Relaxed structures: amorphous Hf50Ti38Zr12 oxide

A learned potential made each cell by melting and quenching, and DFT then relaxed it at 0 K.

A cell of the glass, with its volume free (Hf17O68Ti13Zr4), relaxed in r2SCAN+rVV10:
102
Lattice="10.4686 0 0 0 10.4686 0 0 0 10.4686" pbc="T T T"
O 10.367 2.268 0.146
O 5.192 2.792 0.073
O 8.729 5.649 0.23
O 6.33 6.673 0.165
Zr 6.667 1.511 0.691
Hf 5.389 8.385 0.75
Ti 2.029 2.041 0.831
Zr 5.655 4.716 0.822
O 6.798 9.869 0.761
O 1.045 10.093 0.92
O 7.892 3.146 0.976
O 8.569 7.929 1.349
O 9.176 0.392 1.524
O 2.321 3.806 1.481
O 2.036 6.239 1.509
O 3.505 8.914 1.481
O 3.327 1.329 1.949
O 10.037 4.313 1.884
O 4.683 6.681 2.063
Hf 8.796 6.154 2.235
O 0.868 1.891 2.363
Zr 9.268 2.342 2.46
O 5.273 3.381 2.543
O 6.846 5.427 2.469
O 7.176 1.201 2.646
Ti 2.978 7.369 2.685
O 6.126 8.621 2.742
Hf 7.93 9.631 2.674
Hf 1.328 4.739 3.001
O 10.437 6.356 3.318
Hf 0.991 0.08 3.371
O 1.796 8.636 3.466
Ti 5.971 6.987 3.638
Hf 4.009 1.996 3.714
O 9.776 9.148 3.675
O 8.274 3.611 3.822
Ti 6.408 4.036 3.861
O 7.911 7.005 3.959
O 9.754 1.065 4.09
O 2.247 6.166 4.163
O 2.953 3.657 4.342
O 4.155 7.655 4.334
O 0.288 3.685 4.443
O 5.235 5.373 4.461
O 2.264 1.188 4.561
O 4.908 0.377 4.696
O 7.612 10.216 4.709
Hf 0.43 7.633 4.856
O 5.653 2.763 4.961
Ti 9.222 4.147 5.469
Ti 9.355 10.253 5.464
O 6.31 7.738 5.551
O 0.756 9.654 5.612
O 7.484 5.01 5.7
Hf 3.659 5.713 5.703
Zr 4.693 9.075 5.714
Hf 6.574 1.152 5.82
Hf 1.657 2.918 5.848
O 9.839 5.905 5.876
Ti 7.917 6.946 5.98
O 9.146 8.323 6.03
O 8.12 2.722 6.331
O 0.205 1.415 6.385
O 1.529 7.177 6.594
O 2.248 4.658 6.665
O 3.136 9.45 6.899
O 10.415 3.757 7.033
O 5.905 10.099 6.987
O 8.33 0.384 7.075
O 4.211 7.233 7.059
O 4.988 4.934 7.173
Hf 1.571 0.16 7.304
O 2.794 1.796 7.261
Hf 6.811 4.085 7.496
O 5.867 2.255 7.591
Ti 0.565 5.638 7.716
O 7.319 6.411 7.8
Hf 9.381 2.041 7.904
Ti 2.618 7.819 8.008
O 9.858 6.717 8.464
Hf 5.335 6.448 8.684
Hf 7.058 10.145 8.675
O 0.251 0.737 8.754
O 8.539 3.695 8.757
O 2.125 6.254 8.831
Hf 4.232 2.018 8.885
O 1.532 9.07 8.859
O 6.435 8.313 9.055
O 6.276 4.668 9.328
O 8.932 9.233 9.447
O 5.447 0.518 9.541
O 0.545 4.645 9.537
O 8.171 1.183 9.579
Hf 8.284 7.295 9.644
O 3.905 8.169 9.566
O 2.681 3.161 9.715
O 2.897 0.701 9.862
O 4.072 5.455 10.161
Ti 9.871 0.124 10.32
Ti 2.315 4.94 10.33
Ti 9.477 3.955 10.366
Ti 2.534 9.5 10.432

A cell of the glass, with its volume free (Hf17O68Ti13Zr4), relaxed in r2SCAN+rVV10:
102
Lattice="10.6567 0 0 0 10.6567 0 0 0 10.6567" pbc="T T T"
Hf 10.111 7.53 0.25
O 5.148 3.705 0.266
Ti 6.983 3.603 0.418
Ti 0.677 3.872 0.362
Hf 5.71 9.728 0.384
Hf 9.231 1.22 0.501
Hf 3.264 6.805 0.645
O 7.487 0.143 0.688
O 1.538 7.923 0.671
Hf 3.964 1.983 0.831
O 0.432 0.603 0.971
O 9.627 3.24 0.966
O 5.488 6.849 1.117
O 3.895 8.829 1.084
O 2.04 2.807 1.218
O 2.742 0.311 1.519
O 9.666 9.189 1.499
O 7.61 5.118 1.688
O 5.16 0.645 2.019
O 6.741 2.65 2.014
O 0.69 4.782 2.051
O 9.762 6.771 2.121
O 6.343 9.282 2.275
Ti 7.087 0.475 2.521
O 8.872 1.251 2.508
O 3.056 5.942 2.483
Ti 6.392 6.323 2.569
Ti 1.258 1.03 2.712
O 4.031 2.949 2.742
Hf 9.474 4.808 2.692
Hf 2.336 4.022 3.003
Ti 9.26 8.408 2.995
Zr 3.961 9.745 3.017
O 7.737 7.282 3.449
O 5.447 5.15 3.479
O 1.027 2.589 3.595
O 5.144 7.659 3.666
Hf 5.74 3.143 3.811
O 8.119 9.931 3.83
O 2.532 0.223 3.95
O 0.079 0.179 3.973
O 2.637 8.326 4.039
O 6.954 1.512 4.245
O 8.792 3.421 4.208
Ti 6.628 8.747 4.237
O 10.197 5.467 4.506
Hf 3.657 6.624 4.451
O 10.319 8.339 4.503
Zr 9.136 1.325 4.619
O 5.363 10.118 4.567
O 3.03 4.605 4.883
Zr 1.342 9.612 5.208
O 4.714 1.974 5.267
O 5.83 4.142 5.693
Ti 9.525 4.167 5.825
O 7.157 8.234 5.802
Ti 6.02 0.773 5.886
Hf 9.89 7.051 6.016
O 10.394 2.506 6.116
O 8.303 5.637 6.151
O 7.962 0.788 6.304
Hf 3.898 3.548 6.444
O 3.784 7.061 6.403
O 1.11 7.872 6.451
O 2.773 9.827 6.68
O 0.144 10.595 6.841
O 2.741 1.923 7.049
O 10.641 5.357 6.967
O 5.434 10.032 7.142
O 8.263 3.296 7.324
Hf 6.872 4.801 7.346
Ti 2.727 8.086 7.507
O 9.1 8.308 7.46
O 5.967 1.68 7.658
Hf 6.923 8.74 7.71
Hf 0.807 1.8 7.82
O 2.68 4.498 7.818
O 6.578 6.719 7.925
O 5.065 4.117 8.018
Ti 7.737 1.64 8.148
Zr 3.756 0.426 8.223
Ti 9.768 9.904 8.241
Hf 1.063 5.355 8.612
O 7.909 10.313 8.59
O 1.845 7.119 8.797
O 9.777 1.134 8.95
O 1.813 0.564 9.088
O 3.234 9.2 9.09
O 0.622 3.321 9.189
Ti 3.866 4.303 9.412
O 7.195 4.768 9.533
O 5.931 8.559 9.502
O 3.432 2.53 9.581
O 4.407 6.144 9.727
O 0.027 9.209 9.66
O 7.655 2.247 9.976
Hf 6.5 6.599 9.968
O 4.7 0.516 10.123
O 10.51 5.603 10.263
O 8.242 7.487 10.301
O 2.332 5.014 10.494
Hf 1.893 9.823 10.599

A cell of the glass, with its volume free (Hf17O68Ti13Zr4), relaxed in r2SCAN+rVV10:
102
Lattice="10.7015 0 0 0 10.7015 0 0 0 10.7015" pbc="T T T"
Hf 7.833 3.306 0.039
O 0.258 0.218 0.14
Hf 4.28 2.273 0.187
Hf 10.183 6.91 0.302
O 4.311 7.774 0.486
Ti 0.222 3.968 0.648
O 1.4 7.872 0.789
O 8.171 7.297 1.043
Hf 3.995 5.754 1.104
Ti 6.861 6.05 1.281
O 0.655 5.538 1.433
Hf 1.625 9.844 1.352
Hf 9.723 1.103 1.523
O 7.823 2.023 1.666
O 3.9 3.791 1.658
O 7.421 4.416 1.665
O 6.088 9.347 1.696
O 3.422 10.288 1.8
O 0.376 2.772 1.989
O 4.894 1.622 2.233
O 10.179 7.712 2.277
O 8.708 10.221 2.259
O 5.647 6.421 2.545
O 0.634 0.344 2.64
O 3.053 6.537 2.68
Ti 1.259 7.077 2.778
Zr 8.443 8.382 2.935
Hf 4.999 10.369 3.01
Ti 7.812 3.125 3.295
Ti 4.48 3.019 3.443
O 1.654 8.724 3.381
O 9.352 1.762 3.541
O 8.874 4.48 3.647
O 6.102 3.632 3.719
Zr 0.803 1.866 3.944
O 6.823 10.01 4.047
O 4.17 8.86 4.091
Ti 4.448 6.713 4.199
Ti 8.293 0.274 4.266
O 2.659 2.777 4.323
O 0.832 6.157 4.296
O 4.012 4.903 4.386
O 9.616 9.501 4.452
O 8.435 7.061 4.618
O 0.432 3.731 4.846
O 2.235 0.217 4.892
O 4.796 1.558 4.923
O 7.524 2.011 5.064
Zr 9.794 5.361 5.146
Ti 2.598 9.101 5.13
Hf 2.148 4.745 5.31
O 5.758 7.093 5.433
O 3.158 7.043 5.556
O 10.686 1.114 5.698
O 8.454 0.049 6.101
Ti 10.268 9.921 6.122
Hf 3.042 1.637 6.191
O 0.885 8.652 6.334
Ti 6.041 1.959 6.419
O 8.909 3.993 6.419
Hf 7.574 7.42 6.495
Hf 9.151 1.988 6.739
O 3.539 9.414 6.741
O 2.636 3.509 6.882
O 5.753 3.594 6.877
O 0.962 5.487 6.873
O 9.32 6.351 7.122
O 6.535 9.031 7.115
Hf 4.586 7.603 7.157
O 9.171 8.716 7.202
O 4.584 1.186 7.446
O 1.926 0.776 7.704
O 7.35 1.426 7.748
O 6.441 6.452 7.837
O 4.05 5.765 7.855
Ti 0.26 7.455 7.884
O 10.45 2.898 8.04
O 9.85 0.402 8.133
Hf 7.925 10.139 8.128
Hf 9.558 4.691 8.304
O 2.149 7.395 8.304
Hf 5.644 4.625 8.632
Zr 2.275 4.953 8.583
Hf 3.547 10.563 8.689
O 7.709 4.236 8.866
O 4.482 8.66 8.968
O 0.314 5.878 9.196
Hf 0.703 1.469 9.264
O 10.278 8.159 9.419
O 3.903 3.827 9.492
O 7.226 9.405 9.835
O 2.703 1.387 10.016
O 1.271 3.499 9.957
Ti 2.842 7.85 10.004
O 2.288 9.601 9.993
O 6.039 2.804 10.113
O 4.96 0.252 10.207
O 2.685 5.949 10.374
O 9.63 2.355 10.507
O 9.337 4.926 10.645
O 5.778 5.608 10.602
Ti 5.61 9.287 10.637

A cell of the glass, with its volume free (Hf17O68Ti13Zr4), relaxed in r2SCAN+rVV10:
102
Lattice="10.7194 0 0 0 10.7194 0 0 0 10.7194" pbc="T T T"
Hf 7.775 1.784 0.075
O 7.539 8.607 0.193
O 0.528 9.859 0.338
Hf 9.477 8.736 0.667
O 2.989 0.567 1.029
O 5.881 1.996 1.026
O 2.023 3.978 0.966
Hf 8.926 5.243 1.038
Ti 1.151 0.65 1.087
O 7.906 3.45 1.206
O 4.58 4.44 1.165
Hf 5.785 8.217 1.298
O 8.819 0.834 1.501
O 0.273 2.366 1.555
Hf 2.907 6.1 1.581
O 1.376 7.303 1.748
O 9.421 7.026 1.767
Ti 6.152 3.776 1.859
O 5.244 10.235 1.885
O 7.012 5.579 1.954
O 4.364 7.209 2.174
O 10.287 4.66 2.568
O 9.113 9.49 2.745
Ti 3.859 0.459 2.828
Ti 1.276 3.568 2.774
O 0.493 0.336 2.968
O 2.729 2.177 2.97
O 6.853 7.945 3.113
Ti 9.404 0.702 3.232
O 2.01 5.259 3.162
Zr 0.252 6.591 3.235
O 2.823 9.984 3.499
O 6.455 3.757 3.673
Hf 7.22 5.896 3.975
Ti 8.177 8.698 4.111
O 7.544 0.98 4.333
O 4.7 1.23 4.31
O 8.897 7.094 4.4
O 9.544 2.242 4.545
O 0.938 8.126 4.458
O 1.231 3.309 4.646
Hf 1.245 10.065 4.743
Ti 7.631 2.869 4.928
O 8.518 4.586 4.874
Zr 3.18 2.56 4.983
O 4.015 4.309 5.036
O 9.898 10.387 5.06
O 0.477 5.838 5.246
O 5.937 6.293 5.359
O 7.001 9.144 5.516
Zr 6.054 0.308 5.635
O 4.539 9.613 5.551
Hf 10.356 4.087 5.778
O 3.437 7.068 5.874
O 2.309 0.79 5.963
O 6.229 2.462 6.115
Ti 1.53 7.202 6.137
Hf 5.391 7.941 6.322
Hf 9.513 1.015 6.537
O 1.901 9.119 6.505
O 8.597 2.92 6.737
Hf 3.854 5.211 6.77
O 0.282 2.492 6.927
O 3.289 2.927 7.084
Ti 3.395 10.127 7.073
O 7.814 0.154 7.352
O 4.893 0.666 7.355
O 2.026 5.678 7.367
O 0.291 7.605 7.543
O 0.125 0.171 7.714
O 10.164 4.962 7.718
O 7.046 5.154 7.652
O 4.925 6.621 7.932
Hf 5.34 2.541 7.972
O 4.432 8.898 7.972
Zr 1.743 1.78 8.06
O 7.073 8.078 8.067
Hf 8.515 4.078 8.479
O 4.64 4.345 8.587
O 2.487 10.61 8.646
Hf 0.664 9.264 8.835
Ti 7.627 9.712 8.847
Ti 6.682 6.431 8.892
Hf 0.806 6.131 8.993
O 6.97 2.751 9.104
O 1.702 3.677 9.166
O 2.193 7.956 9.153
Ti 3.986 7.667 9.377
O 9.276 9.832 9.444
O 4.095 2.009 9.627
O 6.635 0.213 9.887
O 9.414 2.737 9.877
O 8.016 5.552 9.931
O 10.45 7.639 9.971
O 1.06 1.491 10.09
Hf 3.514 3.936 10.205
O 2.915 5.951 10.187
O 5.519 6.856 10.355
O 10.547 5.024 10.482
O 4.465 9.09 10.519
Ti 0.466 3.22 10.59
Hf 4.751 0.377 10.718
